Relaxed structures from a DFT study of cyclo[CH(SiH2)CHCHCHCH] adsorbed on Ni/Si-terminated NiSi(111)

They can include metastable forms and reference structures, such as a clean host or a free molecule. Learned potentials proposed many of the starting structures, and made any amorphous part.

A slab (C5H7Ni42Si49), relaxed in rev-vdW-DF2 with the first 51 atoms held:
103
Lattice="12.2077 0 0 -3.6401 9.4845 0 0 0 25" pbc="T T F"
Si 10.925 0.632 6
Si 5.643 3.794 6
Si 0.36 6.955 6
Ni 10.224 2.833 6.214
Ni 4.942 5.995 6.214
Ni -0.341 9.156 6.214
Si 5.426 0.475 6.349
Si 0.144 3.637 6.349
Si 7.069 6.798 6.349
Si 1.746 1.488 6.425
Si 8.671 4.65 6.425
Si 3.389 7.811 6.425
Ni 3.874 2.291 6.56
Ni -1.409 5.453 6.56
Ni 5.516 8.614 6.56
Si 8.455 1.331 6.774
Si 3.172 4.492 6.774
Si -2.11 7.654 6.774
Ni 6.365 2.25 7.511
Ni 1.083 5.412 7.511
Ni 8.008 8.573 7.511
Ni -0.119 1.743 7.78
Ni 6.806 4.905 7.78
Ni 1.523 8.066 7.78
Si 9.998 2.662 8.517
Si 4.716 5.824 8.517
Si -0.567 8.985 8.517
Ni 2.372 1.702 8.731
Ni 9.297 4.863 8.731
Ni 4.015 8.025 8.731
Si 6.102 0.357 8.942
Si 4.499 2.505 8.866
Si 0.82 3.518 8.942
Si -0.783 5.667 8.866
Si 7.745 6.68 8.942
Si 6.142 8.828 8.866
Ni 8.229 1.16 9.077
Ni 2.947 4.321 9.077
Ni -2.336 7.483 9.077
Si 0.603 0.2 9.291
Si 7.528 3.361 9.291
Si 2.246 6.522 9.291
Ni 10.721 1.119 10.028
Ni 5.438 4.28 10.028
Ni 0.156 7.441 10.028
Ni 4.236 0.612 10.296
Ni -1.046 3.773 10.296
Ni 5.879 6.934 10.296
Si 2.147 1.531 11.033
Si 9.072 4.692 11.033
Si 3.789 7.854 11.033
Ni 6.739 0.579 11.231
Ni 8.371 6.891 11.231
Ni 1.419 3.713 11.257
Si 8.868 1.408 11.402
Si 3.567 4.493 11.41
Si -1.695 7.673 11.407
Si 6.812 8.703 11.425
Si 5.185 2.367 11.512
Si -0.103 5.538 11.455
Ni -3.248 9.478 11.541
Ni 7.318 3.196 11.584
Ni 2.029 6.335 11.579
Si 6.605 5.394 11.76
Si 1.351 8.56 11.789
Si -0.352 2.209 11.85
Ni 4.47 6.29 12.526
Ni -0.761 9.468 12.516
Ni 9.691 3.148 12.755
Ni -1.998 5.788 12.809
Ni 4.943 8.906 12.802
Ni 3.282 2.618 12.864
Si 6.606 0.358 13.629
Si 1.242 3.498 13.639
Si 8.191 6.534 13.627
Ni 7.419 8.793 13.612
Ni 0.446 5.722 13.674
Ni 5.756 2.567 13.753
Si 0.977 0.006 13.864
Si 9.423 1.153 13.945
Ni 6.344 5.055 13.912
Si 2.584 6.387 13.944
Si 4.172 4.408 14.039
Si -1.025 7.57 13.997
Ni 1.18 8.219 13.986
Ni -0.454 1.877 14.106
Si 4.23 0.932 14.233
Si 5.838 7.254 14.2
Si 7.863 3.353 14.283
Si -1.149 4.219 14.33
H -0.302 1.797 15.772
Si 10.338 1.507 16.02
C 8.308 3.634 16.218
C -1.609 4.365 16.234
C 8.388 5.11 16.485
C 9.675 5.524 16.478
H 7.514 5.748 16.608
H -2.194 6.555 16.591
H 7.484 3.119 16.736
C 9.715 3.168 16.664
H -0.65 4.421 16.774
H 10.381 0.389 17.007
H 9.713 3.131 17.772

A slab (C5H7Ni42Si49), relaxed in rev-vdW-DF2 with the first 51 atoms held:
103
Lattice="12.2077 0 0 -3.6401 9.4845 0 0 0 25" pbc="T T F"
Si 10.925 0.632 6
Si 5.643 3.794 6
Si 0.36 6.955 6
Ni 10.224 2.833 6.214
Ni 4.942 5.995 6.214
Ni -0.341 9.156 6.214
Si 5.426 0.475 6.349
Si 0.144 3.637 6.349
Si 7.069 6.798 6.349
Si 1.746 1.488 6.425
Si 8.671 4.65 6.425
Si 3.389 7.811 6.425
Ni 3.874 2.291 6.56
Ni -1.409 5.453 6.56
Ni 5.516 8.614 6.56
Si 8.455 1.331 6.774
Si 3.172 4.492 6.774
Si -2.11 7.654 6.774
Ni 6.365 2.25 7.511
Ni 1.083 5.412 7.511
Ni 8.008 8.573 7.511
Ni -0.119 1.743 7.78
Ni 6.806 4.905 7.78
Ni 1.523 8.066 7.78
Si 9.998 2.662 8.517
Si 4.716 5.824 8.517
Si -0.567 8.985 8.517
Ni 2.372 1.702 8.731
Ni 9.297 4.863 8.731
Ni 4.015 8.025 8.731
Si 6.102 0.357 8.942
Si 4.499 2.505 8.866
Si 0.82 3.518 8.942
Si -0.783 5.667 8.866
Si 7.745 6.68 8.942
Si 6.142 8.828 8.866
Ni 8.229 1.16 9.077
Ni 2.947 4.321 9.077
Ni -2.336 7.483 9.077
Si 0.603 0.2 9.291
Si 7.528 3.361 9.291
Si 2.246 6.522 9.291
Ni 10.721 1.119 10.028
Ni 5.438 4.28 10.028
Ni 0.156 7.441 10.028
Ni 4.236 0.612 10.296
Ni -1.046 3.773 10.296
Ni 5.879 6.934 10.296
Si 2.147 1.531 11.033
Si 9.072 4.692 11.033
Si 3.789 7.854 11.033
Ni 6.715 0.57 11.241
Ni 1.442 3.717 11.227
Ni 8.37 6.894 11.243
Si 8.861 1.32 11.418
Si 3.579 4.506 11.414
Si -0.111 5.535 11.427
Si -1.716 7.689 11.399
Si 5.171 2.379 11.464
Si 6.838 8.693 11.543
Ni 0.399 0.028 11.617
Ni 7.308 3.172 11.581
Ni 2.033 6.323 11.555
Si -0.344 2.233 11.765
Si 6.604 5.384 11.772
Si 1.358 8.543 11.799
Ni 9.737 3.131 12.537
Ni 4.499 6.298 12.527
Ni -0.812 9.429 12.604
Ni 3.265 2.604 12.835
Ni -1.969 5.764 12.82
Ni 4.96 8.915 12.893
Si 6.534 0.271 13.633
Si 1.241 3.41 13.594
Ni 0.485 5.637 13.624
Si 8.224 6.523 13.613
Ni 5.72 2.528 13.684
Ni -0.619 1.939 13.934
Si 2.605 6.357 13.905
Ni 7.594 8.812 13.87
Si 9.453 1.232 14.028
Si 7.847 3.212 13.954
Si 4.22 4.389 14.018
Ni 6.422 5.022 13.963
Si -1.001 7.474 14.014
Ni 1.172 8.164 14.027
Si 1.134 0.556 14.052
Si 4.167 0.966 14.236
Si -1.11 4.124 14.219
Si 5.863 7.237 14.228
C 3.414 0.507 15.919
C 1.876 0.561 15.88
C -1.202 7.753 15.899
C 0.136 8.497 15.863
Si 8.158 8.262 16.039
H 1.462 1.447 16.385
H -1.16 6.756 16.366
H 8.014 6.815 16.435
C -2.24 8.71 16.468
H 0.92 8.157 16.552
H 3.848 1.035 16.783
H 7.258 9.027 16.969
H -2.17 8.726 17.577

A slab (C5H7Ni42Si49), relaxed in rev-vdW-DF2 with the first 51 atoms held:
103
Lattice="12.2077 0 0 -3.6401 9.4845 0 0 0 25" pbc="T T F"
Si 10.925 0.632 6
Si 5.643 3.794 6
Si 0.36 6.955 6
Ni 10.224 2.833 6.214
Ni 4.942 5.995 6.214
Ni -0.341 9.156 6.214
Si 5.426 0.475 6.349
Si 0.144 3.637 6.349
Si 7.069 6.798 6.349
Si 1.746 1.488 6.425
Si 8.671 4.65 6.425
Si 3.389 7.811 6.425
Ni 3.874 2.291 6.56
Ni -1.409 5.453 6.56
Ni 5.516 8.614 6.56
Si 8.455 1.331 6.774
Si 3.172 4.492 6.774
Si -2.11 7.654 6.774
Ni 6.365 2.25 7.511
Ni 1.083 5.412 7.511
Ni 8.008 8.573 7.511
Ni -0.119 1.743 7.78
Ni 6.806 4.905 7.78
Ni 1.523 8.066 7.78
Si 9.998 2.662 8.517
Si 4.716 5.824 8.517
Si -0.567 8.985 8.517
Ni 2.372 1.702 8.731
Ni 9.297 4.863 8.731
Ni 4.015 8.025 8.731
Si 6.102 0.357 8.942
Si 4.499 2.505 8.866
Si 0.82 3.518 8.942
Si -0.783 5.667 8.866
Si 7.745 6.68 8.942
Si 6.142 8.828 8.866
Ni 8.229 1.16 9.077
Ni 2.947 4.321 9.077
Ni -2.336 7.483 9.077
Si 0.603 0.2 9.291
Si 7.528 3.361 9.291
Si 2.246 6.522 9.291
Ni 10.721 1.119 10.028
Ni 5.438 4.28 10.028
Ni 0.156 7.441 10.028
Ni 4.236 0.612 10.296
Ni -1.046 3.773 10.296
Ni 5.879 6.934 10.296
Si 2.147 1.531 11.033
Si 9.072 4.692 11.033
Si 3.789 7.854 11.033
Ni 6.725 0.551 11.24
Ni 1.443 3.731 11.21
Ni 8.359 6.891 11.229
Si 8.866 1.366 11.41
Si 3.57 4.519 11.409
Si -1.707 7.661 11.406
Si 5.17 2.369 11.469
Si -0.095 5.527 11.513
Si 6.809 8.703 11.471
Ni 0.373 0.007 11.576
Ni 7.3 3.156 11.589
Ni 2.04 6.349 11.587
Si -0.303 2.235 11.789
Si 6.624 5.386 11.805
Si 1.291 8.553 11.782
Ni 9.797 3.16 12.541
Ni -0.837 9.457 12.532
Ni 4.451 6.28 12.607
Ni 3.302 2.595 12.826
Ni 4.898 8.963 12.825
Ni -1.992 5.795 12.863
Si 6.513 0.228 13.63
Si 1.304 3.474 13.612
Si 8.158 6.666 13.615
Ni 0.55 5.755 13.733
Ni 7.33 8.875 13.706
Ni 5.771 2.503 13.791
Si 0.9 0.075 13.943
Si 7.901 3.269 13.899
Si 9.487 1.268 14.017
Ni -0.511 1.903 13.977
Si 4.282 4.315 13.966
Ni 1.043 8.275 13.974
Ni 6.478 5.085 14.054
Si 2.683 6.75 14.114
Si -1.106 7.572 14.052
Si 4.131 0.956 14.225
Si -1.009 4.132 14.206
Si 5.733 7.336 14.25
C 3.757 4.753 15.772
C 3.604 6.296 15.796
C 5.059 6.822 15.946
C 5.947 5.563 16.037
Si 5.822 2.739 16.106
H 2.861 4.213 16.11
C 5.051 4.434 16.54
H 6.894 5.71 16.573
H 2.972 6.647 16.629
H 7.214 2.726 16.68
H 5.082 1.648 16.843
H 5.166 7.545 16.77
H 4.887 4.512 17.638

A slab (C5H7Ni42Si49), relaxed in rev-vdW-DF2 with the first 51 atoms held:
103
Lattice="12.2077 0 0 -3.6401 9.4845 0 0 0 25" pbc="T T F"
Si 10.925 0.632 6
Si 5.643 3.794 6
Si 0.36 6.955 6
Ni 10.224 2.833 6.214
Ni 4.942 5.995 6.214
Ni -0.341 9.156 6.214
Si 5.426 0.475 6.349
Si 0.144 3.637 6.349
Si 7.069 6.798 6.349
Si 1.746 1.488 6.425
Si 8.671 4.65 6.425
Si 3.389 7.811 6.425
Ni 3.874 2.291 6.56
Ni -1.409 5.453 6.56
Ni 5.516 8.614 6.56
Si 8.455 1.331 6.774
Si 3.172 4.492 6.774
Si -2.11 7.654 6.774
Ni 6.365 2.25 7.511
Ni 1.083 5.412 7.511
Ni 8.008 8.573 7.511
Ni -0.119 1.743 7.78
Ni 6.806 4.905 7.78
Ni 1.523 8.066 7.78
Si 9.998 2.662 8.517
Si 4.716 5.824 8.517
Si -0.567 8.985 8.517
Ni 2.372 1.702 8.731
Ni 9.297 4.863 8.731
Ni 4.015 8.025 8.731
Si 6.102 0.357 8.942
Si 4.499 2.505 8.866
Si 0.82 3.518 8.942
Si -0.783 5.667 8.866
Si 7.745 6.68 8.942
Si 6.142 8.828 8.866
Ni 8.229 1.16 9.077
Ni 2.947 4.321 9.077
Ni -2.336 7.483 9.077
Si 0.603 0.2 9.291
Si 7.528 3.361 9.291
Si 2.246 6.522 9.291
Ni 10.721 1.119 10.028
Ni 5.438 4.28 10.028
Ni 0.156 7.441 10.028
Ni 4.236 0.612 10.296
Ni -1.046 3.773 10.296
Ni 5.879 6.934 10.296
Si 2.147 1.531 11.033
Si 9.072 4.692 11.033
Si 3.789 7.854 11.033
Ni 1.448 3.725 11.228
Ni 8.365 6.904 11.213
Ni 6.714 0.555 11.255
Si 8.851 1.335 11.423
Si 5.153 2.378 11.45
Si 3.581 4.517 11.43
Si -1.703 7.663 11.414
Si -0.109 5.523 11.497
Ni 2.028 6.316 11.537
Si 6.806 8.706 11.48
Ni 0.374 0.008 11.592
Ni 7.313 3.194 11.616
Si 6.624 5.4 11.721
Si -0.3 2.232 11.79
Si 1.293 8.541 11.785
Ni 9.799 3.119 12.533
Ni -0.824 9.463 12.544
Ni 4.444 6.248 12.714
Ni 3.308 2.662 12.899
Ni -1.995 5.77 12.854
Ni 4.918 8.899 12.862
Si 6.515 0.202 13.634
Ni 5.749 2.437 13.643
Si 1.297 3.48 13.644
Si 8.185 6.617 13.596
Ni 0.47 5.716 13.729
Ni 7.343 8.792 13.729
Si 7.903 2.969 13.946
Ni 6.645 4.847 13.87
Si 2.545 6.655 13.862
Si 0.913 0.03 13.96
Si 9.547 1.173 14.035
Ni -0.482 1.852 13.976
Ni 1.013 8.263 13.979
Si 4.381 4.32 14.143
Si -1.134 7.559 14.054
Si 4.149 0.959 14.244
Si -1.058 4.068 14.225
Si 5.794 7.175 14.311
Si 7.028 4.669 16.109
C 4.08 4.779 16.055
C 3.084 5.887 16.209
C 5.194 6.926 16.189
C 3.72 7.1 16.286
H 2.014 5.732 16.35
H 3.22 8.063 16.399
H 3.795 3.846 16.568
C 5.368 5.444 16.629
H 8.135 5.531 16.652
H 7.154 3.349 16.817
H 5.766 7.648 16.793
H 5.298 5.41 17.737

A slab (C5H7Ni42Si49), relaxed in rev-vdW-DF2 with the first 51 atoms held:
103
Lattice="12.2077 0 0 -3.6401 9.4845 0 0 0 25" pbc="T T F"
Si 10.925 0.632 6
Si 5.643 3.794 6
Si 0.36 6.955 6
Ni 10.224 2.833 6.214
Ni 4.942 5.995 6.214
Ni -0.341 9.156 6.214
Si 5.426 0.475 6.349
Si 0.144 3.637 6.349
Si 7.069 6.798 6.349
Si 1.746 1.488 6.425
Si 8.671 4.65 6.425
Si 3.389 7.811 6.425
Ni 3.874 2.291 6.56
Ni -1.409 5.453 6.56
Ni 5.516 8.614 6.56
Si 8.455 1.331 6.774
Si 3.172 4.492 6.774
Si -2.11 7.654 6.774
Ni 6.365 2.25 7.511
Ni 1.083 5.412 7.511
Ni 8.008 8.573 7.511
Ni -0.119 1.743 7.78
Ni 6.806 4.905 7.78
Ni 1.523 8.066 7.78
Si 9.998 2.662 8.517
Si 4.716 5.824 8.517
Si -0.567 8.985 8.517
Ni 2.372 1.702 8.731
Ni 9.297 4.863 8.731
Ni 4.015 8.025 8.731
Si 6.102 0.357 8.942
Si 4.499 2.505 8.866
Si 0.82 3.518 8.942
Si -0.783 5.667 8.866
Si 7.745 6.68 8.942
Si 6.142 8.828 8.866
Ni 8.229 1.16 9.077
Ni 2.947 4.321 9.077
Ni -2.336 7.483 9.077
Si 0.603 0.2 9.291
Si 7.528 3.361 9.291
Si 2.246 6.522 9.291
Ni 10.721 1.119 10.028
Ni 5.438 4.28 10.028
Ni 0.156 7.441 10.028
Ni 4.236 0.612 10.296
Ni -1.046 3.773 10.296
Ni 5.879 6.934 10.296
Si 2.147 1.531 11.033
Si 9.072 4.692 11.033
Si 3.789 7.854 11.033
Ni 6.714 0.544 11.246
Ni 8.364 6.885 11.204
Ni 1.404 3.728 11.284
Si 8.872 1.371 11.44
Si 3.572 4.488 11.398
Si -0.145 5.558 11.416
Si -1.713 7.709 11.395
Ni 0.365 0.004 11.539
Si 5.165 2.365 11.496
Ni 2.015 6.315 11.541
Si 6.805 8.686 11.507
Ni 7.309 3.164 11.578
Si -0.358 2.214 11.806
Si 6.631 5.381 11.777
Si 1.296 8.537 11.871
Ni 4.543 6.298 12.469
Ni 9.744 3.19 12.639
Ni -0.858 9.438 12.712
Ni -1.992 5.836 12.801
Ni 3.249 2.63 12.855
Ni 4.917 8.946 12.87
Si 6.542 0.328 13.63
Ni 0.523 5.686 13.625
Si 8.213 6.62 13.639
Ni 5.698 2.556 13.721
Si 1.187 3.413 13.659
Ni 7.357 8.894 13.738
Si 0.839 0.327 13.842
Si 2.676 6.428 13.765
Si 7.821 3.267 13.947
Ni -0.626 2.014 14.028
Si 4.201 4.433 14.018
Ni 6.395 5.055 13.963
Si 9.433 1.266 14.051
Si -1.187 7.519 14.117
Si 5.837 7.243 14.243
Ni 1.133 8.195 14.156
Si 4.176 0.994 14.275
Si -1.198 4.309 14.354
Si 0.946 6.392 15.755
H 1.131 7.998 15.87
C -1.65 7.313 16.044
C -1.582 4.895 16.228
C 9.185 6.758 16.257
C 9.229 5.405 16.371
H 8.291 7.373 16.361
H 8.36 4.761 16.51
H -1.456 8.281 16.529
H 2.073 5.907 16.613
C -0.75 6.168 16.57
H -1.356 4.034 16.876
H -0.663 6.242 17.671
